Relaxed structures: I41/amd YSi2(001) on Fm-3m CaF2(111)

5 cells of YSi2(001) on 6 of CaF2(111), with [010] along [10-1]; the film is strained by +0.9% and −2.9% in the plane and +1.7% along its normal. The learned potential PET-MAD placed the film on the substrate, for up to three pairs of terminations. DFT then relaxed up to 6 Å on each side of the interface, with the rest of the substrate held and the rest of the film rigid, and the same atoms of each slab alone.

The interface (36 Ca, 72 F, 40 Si and 20 Y atoms), relaxed in r2SCAN+rVV10:
168
Lattice="3.8374 0 0 0 19.9395 0 0 0 46.08" pbc="T T F"
F 0.004 0.002 6.697
F 1.923 3.325 6.697
F 0.004 6.649 6.697
F 1.923 9.972 6.697
F 0.004 13.295 6.697
F 1.923 16.618 6.697
Ca 1.921 1.106 7.506
Ca 0.002 4.429 7.506
Ca 1.921 7.752 7.506
Ca 0.002 11.076 7.506
Ca 1.921 14.399 7.506
Ca 0.002 17.722 7.506
F 0.004 2.216 8.296
F 1.923 5.539 8.296
F 0.004 8.862 8.296
F 1.923 12.185 8.296
F 0.004 15.509 8.296
F 1.923 18.832 8.296
F 1.919 1.107 9.838
F 0 4.431 9.838
F 1.919 7.754 9.838
F 0 11.077 9.838
F 1.919 14.4 9.838
F 0 17.724 9.838
Ca 3.834 2.215 10.622
Ca 1.915 5.538 10.622
Ca 3.834 8.861 10.622
Ca 1.915 12.185 10.622
Ca 3.834 15.508 10.622
Ca 1.915 18.831 10.622
F 0 -0.002 11.411
F 1.919 3.322 11.411
F 0 6.645 11.411
F 1.919 9.968 11.411
F 0 13.291 11.411
F 1.919 16.615 11.411
F 0 2.216 12.982
F 1.919 5.539 12.982
F 0 8.862 12.982
F 1.919 12.185 12.982
F 0 15.508 12.982
F 1.919 18.832 12.982
Ca 0 0 13.765
Ca 1.919 3.323 13.765
Ca 0 6.646 13.765
Ca 1.919 9.97 13.765
Ca 0 13.293 13.765
Ca 1.919 16.616 13.765
F 1.919 1.108 14.549
F 0 4.431 14.549
F 1.919 7.754 14.549
F 0 11.077 14.549
F 1.919 14.401 14.549
F 0 17.724 14.549
F 0 0 16.115
F 1.919 3.323 16.115
F 0 6.646 16.115
F 1.919 9.97 16.115
F 0 13.293 16.115
F 1.919 16.616 16.115
Ca 1.919 1.108 16.898
Ca 0 4.431 16.898
Ca 1.919 7.754 16.898
Ca 0 11.077 16.898
Ca 1.919 14.401 16.898
Ca 0 17.724 16.898
F 0 2.216 17.682
F 1.919 5.539 17.682
F 0 8.862 17.682
F 1.919 12.185 17.682
F 0 15.508 17.682
F 1.919 18.832 17.682
F 0 11.041 19.239
F 1.919 14.403 19.214
F 0 17.75 19.226
F 1.919 1.166 19.28
F 0 4.398 19.299
F 1.918 7.74 19.253
Ca 0 8.846 20.035
Ca 1.919 12.182 20
Ca 0 15.504 19.972
Ca 1.919 18.845 20.012
Ca 3.837 2.214 20.099
Ca 1.918 5.551 20.084
F 0 13.281 20.728
F 1.919 16.634 20.741
F 0 0.013 20.816
F 3.836 6.636 20.826
F 1.919 9.941 20.826
F 1.918 3.338 20.999
F 0.001 15.472 22.233
F 1.92 12.218 22.28
F 1.919 18.847 22.325
F 0.002 8.813 22.418
F 1.916 5.77 22.472
F 0 2.05 22.589
Ca 1.919 16.541 23.037
Ca 1.92 10.068 23.129
Ca 0.001 13.335 23.086
Ca 0.001 19.781 23.206
Ca 1.916 3.337 23.307
Ca 3.834 6.7 23.251
F 3.835 4.448 23.685
F 0.001 11.141 23.724
F 0 17.586 23.715
F 1.919 14.411 23.77
F 1.923 8.005 24.32
F 1.92 0.609 24.387
Si 0.003 2.558 26.303
Si 0.004 10.372 26.281
Si 0.003 18.133 26.293
Si 0.004 6.015 26.352
Si 0.003 14.277 26.449
Y 1.923 8.19 26.602
Y 1.921 0.381 26.65
Y 1.923 12.262 27.523
Y 1.922 4.288 27.645
Y 1.922 16.265 27.555
Si 0.003 2.25 28.575
Si 0.003 6.342 28.608
Si 0.004 10.169 28.566
Si 0.003 18.355 28.578
Si 0.003 14.255 28.724
Si 0.003 0.329 29.859
Si 0.003 4.291 29.868
Si 0.003 8.271 29.873
Si 0.004 12.178 29.851
Si 0.003 16.339 29.857
Y 1.922 2.308 31.066
Y 1.922 6.284 31.079
Y 1.922 10.266 31.074
Y 1.922 14.264 31.086
Y 1.922 18.27 31.07
Si 0.004 0.309 32.202
Si 0.004 4.297 32.202
Si 0.004 8.285 32.202
Si 0.004 12.273 32.202
Si 0.004 16.261 32.202
Si 1.923 0.308 33.542
Si 1.923 4.296 33.542
Si 1.923 8.284 33.542
Si 1.923 12.272 33.542
Si 1.923 16.26 33.542
Y 0.004 2.302 34.648
Y 0.004 6.29 34.648
Y 0.004 10.278 34.648
Y 0.004 14.266 34.648
Y 0.004 18.254 34.648
Si 1.926 0.305 35.865
Si 1.926 4.293 35.865
Si 1.926 8.281 35.865
Si 1.926 12.269 35.865
Si 1.926 16.257 35.865
Si 1.927 2.299 37.105
Si 1.927 6.287 37.105
Si 1.927 10.275 37.105
Si 1.927 14.263 37.105
Si 1.927 18.25 37.105
Y 0.009 0.305 38.307
Y 0.009 4.293 38.307
Y 0.009 8.281 38.307
Y 0.009 12.269 38.307
Y 0.009 16.257 38.307
Si 1.926 2.297 39.4
Si 1.926 6.285 39.4
Si 1.926 10.273 39.4
Si 1.926 14.261 39.4
Si 1.926 18.249 39.4

The strained slab of I41/amd YSi2(001) alone (40 Si and 20 Y atoms), relaxed in r2SCAN+rVV10:
60
Lattice="3.8374 0 0 0 19.9395 0 0 0 26.88" pbc="T T F"
Si 0.003 2.297 6.916
Si 0.003 6.285 6.916
Si 0.003 10.273 6.916
Si 0.003 14.261 6.916
Si 0.003 18.249 6.916
Y 1.921 0.303 8.022
Y 1.921 4.291 8.022
Y 1.921 8.279 8.022
Y 1.921 12.267 8.022
Y 1.921 16.255 8.022
Si 0.002 2.297 9.197
Si 0.002 6.285 9.197
Si 0.002 10.273 9.197
Si 0.002 14.261 9.197
Si 0.002 18.249 9.197
Si 0.003 0.304 10.431
Si 0.003 4.291 10.431
Si 0.003 8.279 10.431
Si 0.003 12.267 10.431
Si 0.003 16.255 10.431
Y 1.921 2.299 11.631
Y 1.921 6.287 11.631
Y 1.921 10.275 11.631
Y 1.921 14.262 11.631
Y 1.921 18.25 11.631
Si 0.002 0.306 12.765
Si 0.002 4.294 12.765
Si 0.002 8.282 12.765
Si 0.002 12.269 12.765
Si 0.002 16.258 12.765
Si 1.921 0.305 14.106
Si 1.921 4.293 14.106
Si 1.921 8.281 14.106
Si 1.921 12.269 14.106
Si 1.921 16.257 14.106
Y 0.003 2.299 15.212
Y 0.003 6.287 15.212
Y 0.003 10.275 15.212
Y 0.003 14.262 15.212
Y 0.003 18.25 15.212
Si 1.925 0.302 16.429
Si 1.925 4.29 16.429
Si 1.925 8.278 16.429
Si 1.925 12.266 16.429
Si 1.925 16.254 16.429
Si 1.925 2.296 17.668
Si 1.925 6.284 17.668
Si 1.925 10.271 17.668
Si 1.925 14.259 17.668
Si 1.925 18.247 17.668
Y 0.008 0.302 18.871
Y 0.008 4.29 18.871
Y 0.008 8.278 18.871
Y 0.008 12.266 18.871
Y 0.008 16.254 18.871
Si 1.925 2.294 19.964
Si 1.925 6.282 19.964
Si 1.925 10.27 19.964
Si 1.925 14.258 19.964
Si 1.925 18.245 19.964
